Relaxed crystal structures

Ba3V4O13 (C2/c), relaxed in HSE06:
{"group": "C2/c", "cell": {"a": 15.829, "b": 8.954, "c": 10.304, "beta": 110.13}, "sites": [["Ba", "4e", 0, 0.098, 0.25], ["Ba", "8f", 0.2012, 0.178, 0.6867], ["V", "8f", 0.0883, 0.1944, -0.007], ["V", "8f", 0.1094, 0.4741, 0.3593], ["O", "4e", 0, 0.4153, 0.25], ["O", "8f", 0.0203, 0.1579, 0.5436], ["O", "8f", 0.1042, 0.3925, -0.0211], ["O", "8f", 0.1265, 0.0994, 0.8847], ["O", "8f", 0.1427, 0.1437, 0.1569], ["O", "8f", 0.1623, 0.3229, 0.435], ["O", "8f", 0.166, 0.4592, 0.7665]]}
